Relaxed structures: R-3m NaRhO2(0001) on P-3m1 HfSe2(0001)

4 cells of NaRhO2(0001) on 3 of HfSe2(0001), with [11-20] along [1-100]; the film is strained by +4.5% and +4.5% in the plane and −4.2% along its normal. The learned potential PET-MAD placed the film on the substrate, for up to three pairs of terminations. DFT then relaxed up to 6 Å on each side of the interface, with the rest of the substrate held and the rest of the film rigid, and the same atoms of each slab alone.

The interface (12 Hf, 16 Na, 32 O, 16 Rh and 24 Se atoms), relaxed in r2SCAN+rVV10:
100
Lattice="0 6.5034 0 -5.6322 -3.2517 0 0 0 56" pbc="T T F"
Se -3.757 -2.169 6.538
Se -1.88 1.083 6.538
Se -0.003 4.334 6.538
Hf -3.759 -0.006 8.092
Hf -1.881 3.245 8.092
Hf -0.004 6.497 8.092
Se -1.879 -1.082 9.643
Se -3.756 2.17 9.643
Se -0.002 2.17 9.643
Se -3.755 -2.168 12.749
Se -1.877 1.084 12.749
Se 0 4.336 12.749
Hf -3.755 0 14.304
Hf 0 0 14.304
Hf -1.877 3.252 14.304
Se -1.877 -1.084 15.859
Se -3.755 2.168 15.859
Se 0 2.168 15.859
Se -3.755 -2.168 18.939
Se -1.877 1.084 18.939
Se 0 4.336 18.939
Hf -3.755 0 20.494
Hf 0 0 20.494
Hf -1.877 3.252 20.494
Se -1.877 -1.084 22.049
Se -3.755 2.168 22.049
Se 0 2.168 22.049
Se -3.763 -2.167 25.109
Se -5.626 1.084 25.11
Se -1.878 1.103 25.113
Hf -3.735 -0.009 26.648
Hf -0.022 -0.007 26.647
Hf -1.878 3.287 26.654
Se -3.744 2.174 28.229
Se -0.012 2.174 28.238
Se -1.877 -1.076 28.27
Na -4.675 -2.69 30.527
Na -4.682 0.559 30.527
O -3.749 -1.064 31.898
O -0.891 0.562 31.943
O -3.75 2.188 31.906
O -0.892 3.815 31.943
Rh -5.612 -1.063 32.846
Rh -2.778 0.562 32.811
Rh -5.612 2.188 32.848
Rh -2.778 3.814 32.811
O -1.864 -1.063 33.77
O -4.65 0.562 33.776
O -1.863 2.188 33.771
O -4.65 3.815 33.776
Na -3.726 -1.063 35.251
Na -0.912 0.563 35.253
Na -3.725 2.189 35.251
Na -0.911 3.815 35.253
O -5.604 -1.062 36.741
O -2.788 0.564 36.741
O -5.604 2.189 36.741
O -2.788 3.815 36.741
Rh -4.666 -2.688 37.689
Rh -1.85 -1.062 37.689
Rh -4.666 0.564 37.689
Rh -1.85 2.19 37.689
O -3.727 -1.062 38.638
O -0.911 0.564 38.638
O -3.727 2.19 38.638
O -0.911 3.816 38.638
Na -5.604 -1.062 40.108
Na -2.788 0.564 40.108
Na -5.604 2.19 40.108
Na -2.788 3.816 40.108
O -4.665 -2.688 41.579
O -1.849 -1.062 41.579
O -4.665 0.564 41.579
O -1.849 2.189 41.579
Rh -3.727 -1.062 42.528
Rh -0.911 0.564 42.528
Rh -3.727 2.19 42.528
Rh -0.911 3.816 42.528
O -5.604 -1.062 43.477
O -2.788 0.564 43.477
O -5.604 2.19 43.477
O -2.788 3.816 43.477
Na -4.664 -2.689 44.933
Na -1.847 -1.062 44.931
Na -4.664 0.563 44.933
Na -1.847 2.19 44.931
O -3.747 -1.062 46.392
O -0.894 0.564 46.398
O -3.747 2.19 46.392
O -0.894 3.816 46.398
Rh -2.775 0.564 47.32
Rh -2.775 3.816 47.32
Rh -5.623 -1.06 47.373
Rh -5.623 2.191 47.373
O -1.864 -1.062 48.269
O -4.651 0.564 48.328
O -1.864 2.189 48.269
O -4.651 3.815 48.328
Na -3.698 -1.063 49.526
Na -3.698 2.188 49.526

The strained slab of R-3m NaRhO2(0001) alone (16 Na, 32 O and 16 Rh atoms), relaxed in r2SCAN+rVV10:
64
Lattice="0 6.5034 0 -5.6322 -3.2517 0 0 0 32" pbc="T T F"
Na -4.675 -2.679 6.587
Na -4.675 0.572 6.587
O -3.733 -1.054 7.767
O -0.897 0.572 7.803
O -3.733 2.198 7.766
O -0.897 3.824 7.804
Rh -5.613 -1.054 8.747
Rh -2.767 0.572 8.715
Rh -5.613 2.198 8.747
Rh -2.767 3.824 8.715
O -4.65 -2.68 9.683
O -1.855 -1.054 9.679
O -4.65 0.572 9.683
O -1.854 2.198 9.679
Na -3.724 -1.055 11.152
Na -0.905 0.569 11.158
Na -3.723 2.197 11.152
Na -0.903 3.822 11.158
O -5.599 -1.056 12.633
O -2.783 0.57 12.633
O -5.599 2.196 12.633
O -2.783 3.821 12.633
Rh -4.66 -2.682 13.581
Rh -1.844 -1.056 13.581
Rh -4.66 0.57 13.581
Rh -1.844 2.196 13.581
O -3.722 -1.056 14.53
O -0.906 0.57 14.53
O -3.722 2.196 14.53
O -0.906 3.822 14.53
Na -5.599 -1.055 16
Na -2.783 0.57 16
Na -5.599 2.196 16
Na -2.783 3.822 16
O -4.66 -2.682 17.471
O -1.844 -1.056 17.471
O -4.66 0.57 17.471
O -1.844 2.196 17.471
Rh -3.722 -1.056 18.419
Rh -0.905 0.57 18.419
Rh -3.722 2.196 18.419
Rh -0.905 3.822 18.419
O -5.599 -1.056 19.369
O -2.783 0.57 19.369
O -5.599 2.196 19.369
O -2.783 3.822 19.369
Na -4.659 -2.683 20.825
Na -1.841 -1.056 20.823
Na -4.659 0.569 20.825
Na -1.841 2.196 20.823
O -3.742 -1.056 22.284
O -0.889 0.571 22.29
O -3.742 2.196 22.284
O -0.889 3.822 22.29
Rh -2.77 0.571 23.212
Rh -2.77 3.822 23.212
Rh -5.618 -1.054 23.265
Rh -5.618 2.198 23.265
O -4.646 -2.682 24.22
O -1.858 -1.056 24.161
O -4.646 0.57 24.22
O -1.858 2.196 24.161
Na -3.693 -1.057 25.417
Na -3.693 2.195 25.417
